Relaxed structures: Cmcm ZrSi2(021) on Pm-3m MgAu(110)

3 cells of ZrSi2(021) on 6 of MgAu(110), with [3-12] along [2-21]; the film is strained by +2.0% and −3.5% in the plane and +0.1% along its normal. The learned potential PET-MAD placed the film on the substrate, for up to three pairs of terminations. DFT then relaxed up to 6 Å on each side of the interface, with the rest of the substrate held and the rest of the film rigid, and the same atoms of each slab alone.

The interface (30 Au, 30 Mg, 48 Si and 24 Zr atoms), relaxed in r2SCAN+rVV10:
132
Lattice="3.2533 9.2018 0 -9.7599 0 0 0 0 38.4" pbc="T T F"
Mg -6.507 0 7.583
Mg -3.254 0 7.583
Mg -0.001 0 7.583
Mg -6.507 4.601 7.583
Mg -3.254 4.601 7.583
Mg 0 4.601 7.583
Au -8.133 2.298 7.746
Au -4.88 2.298 7.746
Au -1.626 2.298 7.746
Au -4.88 6.899 7.746
Au -1.626 6.899 7.746
Au 1.627 6.899 7.746
Au -8.136 -0.001 9.938
Au -4.883 -0.001 9.938
Au -1.63 -0.001 9.938
Mg -6.508 2.301 9.942
Mg -3.255 2.301 9.942
Mg -0.002 2.301 9.942
Au -4.883 4.6 9.938
Au -1.63 4.6 9.938
Au 1.624 4.6 9.938
Mg -6.508 6.902 9.942
Mg -3.255 6.902 9.942
Mg -0.002 6.902 9.942
Mg -6.507 0 12.234
Mg -3.253 0 12.234
Mg 0 0 12.234
Au -8.133 2.3 12.234
Au -4.88 2.3 12.234
Au -1.627 2.3 12.234
Mg -6.507 4.601 12.234
Mg -3.253 4.601 12.234
Mg 0 4.601 12.234
Au -4.88 6.901 12.234
Au -1.627 6.901 12.234
Au 1.627 6.901 12.234
Au -4.937 0.05 14.416
Mg -6.58 2.327 14.507
Mg -3.199 2.257 14.502
Au -4.827 4.525 14.486
Mg -0.065 6.898 14.472
Au 1.702 9.177 14.524
Mg 0.012 2.287 14.593
Au -1.602 4.548 14.576
Au 1.568 4.615 14.591
Mg -6.453 6.873 14.581
Mg -3.256 6.89 14.607
Au -4.912 9.186 14.601
Mg -0.129 9.049 16.599
Mg -6.428 0.085 16.741
Au -4.896 2.243 16.679
Au 1.427 6.679 16.735
Mg -3.221 4.638 16.837
Mg -6.351 4.689 16.753
Mg -0.004 0.022 16.907
Au -1.722 2.224 16.879
Au -8.079 2.495 16.94
Au -1.567 6.8 16.924
Mg -0.107 4.476 17.065
Au -4.686 7.093 17.128
Si -6.754 6.707 18.611
Si -4.737 3.525 18.734
Si -2.305 0.611 18.751
Si 0.428 2.426 19.105
Si -1.792 5.638 19.152
Si -3.945 8.649 19.188
Zr -4.977 0.974 19.724
Zr 0.394 7.216 19.659
Zr -7.206 4.061 19.773
Zr -2.26 3.009 19.984
Zr -4.434 5.979 19.987
Zr 3.195 9.088 20.111
Si -0.047 4.544 20.538
Si -7.613 1.446 20.641
Si -2.222 7.578 20.606
Si -2.763 0.309 21.049
Si -7.121 6.434 20.98
Si -4.971 3.317 21.064
Si -3.171 4.613 21.948
Si -0.984 1.583 21.964
Si -5.309 7.661 21.962
Si -5.887 0.378 22.316
Si -8.052 3.454 22.327
Si -0.448 6.526 22.285
Zr -3.715 1.926 23.006
Zr -5.887 4.993 23
Zr 1.712 8.062 23.001
Zr -8.492 0.839 23.276
Zr -0.906 3.927 23.26
Zr -3.066 6.966 23.271
Si -6.31 2.389 23.966
Si 1.281 5.457 23.966
Si -0.888 8.524 23.966
Si -1.461 1.22 24.305
Si -3.63 4.287 24.305
Si -5.799 7.354 24.305
Si 0.307 2.465 25.255
Si -1.862 5.532 25.255
Si -4.031 8.6 25.255
Si -4.604 1.295 25.595
Si -6.773 4.362 25.595
Si 0.818 7.43 25.595
Zr -2.425 2.835 26.26
Zr -4.594 5.903 26.26
Zr 2.997 8.97 26.26
Zr -7.195 1.763 26.538
Zr 0.396 4.831 26.538
Zr -1.773 7.898 26.538
Si -2.86 0.227 27.207
Si -5.029 3.294 27.207
Si -7.198 6.361 27.207
Si -0.207 2.104 27.637
Si -2.376 5.171 27.637
Si -4.544 8.239 27.637
Si -6.002 0.305 28.537
Si -8.17 3.373 28.537
Si -0.579 6.44 28.537
Si -3.254 2.246 28.921
Si -5.423 5.313 28.921
Si 2.168 8.38 28.921
Zr -8.644 0.736 29.616
Zr -1.053 3.803 29.616
Zr -3.222 6.87 29.616
Zr -5.88 2.692 29.817
Zr 1.711 5.76 29.817
Zr -0.457 8.827 29.817
Si -1.576 1.129 30.369
Si -3.745 4.197 30.369
Si -5.914 7.264 30.369
Si -6.175 0.183 30.868
Si -8.344 3.25 30.868
Si -0.753 6.317 30.868

The strained slab of Cmcm ZrSi2(021) alone (48 Si and 24 Zr atoms), relaxed in r2SCAN+rVV10:
72
Lattice="3.2533 9.2018 0 -9.7599 0 0 0 0 25.6" pbc="T T F"
Si -2.544 0.456 6.715
Si -4.713 3.524 6.715
Si -6.882 6.591 6.715
Si 0.432 2.561 7.14
Si -1.737 5.628 7.14
Si -3.905 8.695 7.14
Zr -5.03 0.999 7.779
Zr -7.199 4.066 7.779
Zr 0.392 7.133 7.779
Zr -2.287 2.939 7.988
Zr -4.455 6.006 7.988
Zr 3.135 9.073 7.988
Si -7.667 1.434 8.63
Si -0.076 4.502 8.63
Si -2.245 7.569 8.63
Si -2.727 0.327 9.047
Si -4.896 3.394 9.047
Si -7.065 6.461 9.047
Si -0.939 1.591 9.943
Si -3.108 4.658 9.943
Si -5.277 7.725 9.943
Si -5.897 0.385 10.36
Si -8.066 3.452 10.36
Si -0.475 6.519 10.36
Zr -3.722 1.924 11.017
Zr -5.891 4.991 11.017
Zr 1.7 8.058 11.017
Zr -8.505 0.841 11.322
Zr -0.914 3.909 11.322
Zr -3.083 6.976 11.322
Si -6.318 2.388 11.99
Si 1.273 5.455 11.99
Si -0.896 8.522 11.99
Si -1.469 1.218 12.329
Si -3.638 4.285 12.329
Si -5.807 7.353 12.329
Si 0.299 2.464 13.279
Si -1.87 5.531 13.279
Si -4.039 8.598 13.279
Si -4.612 1.294 13.619
Si -6.781 4.361 13.619
Si 0.81 7.428 13.619
Zr -2.433 2.834 14.284
Zr -4.602 5.901 14.284
Zr 2.989 8.968 14.284
Zr -7.203 1.762 14.562
Zr 0.388 4.829 14.562
Zr -1.781 7.896 14.562
Si -2.869 0.225 15.232
Si -5.038 3.292 15.232
Si -7.207 6.36 15.232
Si -0.215 2.102 15.661
Si -2.384 5.17 15.661
Si -4.553 8.237 15.661
Si -6.01 0.304 16.561
Si -8.179 3.371 16.561
Si -0.588 6.438 16.561
Si -3.262 2.244 16.946
Si -5.431 5.311 16.946
Si 2.16 8.379 16.946
Zr -8.652 0.734 17.641
Zr -1.062 3.801 17.641
Zr -3.23 6.868 17.641
Zr -5.888 2.691 17.841
Zr 1.703 5.758 17.841
Zr -0.466 8.825 17.841
Si -1.585 1.128 18.394
Si -3.754 4.195 18.394
Si -5.923 7.262 18.394
Si -6.183 0.181 18.892
Si -8.352 3.248 18.892
Si -0.761 6.316 18.892
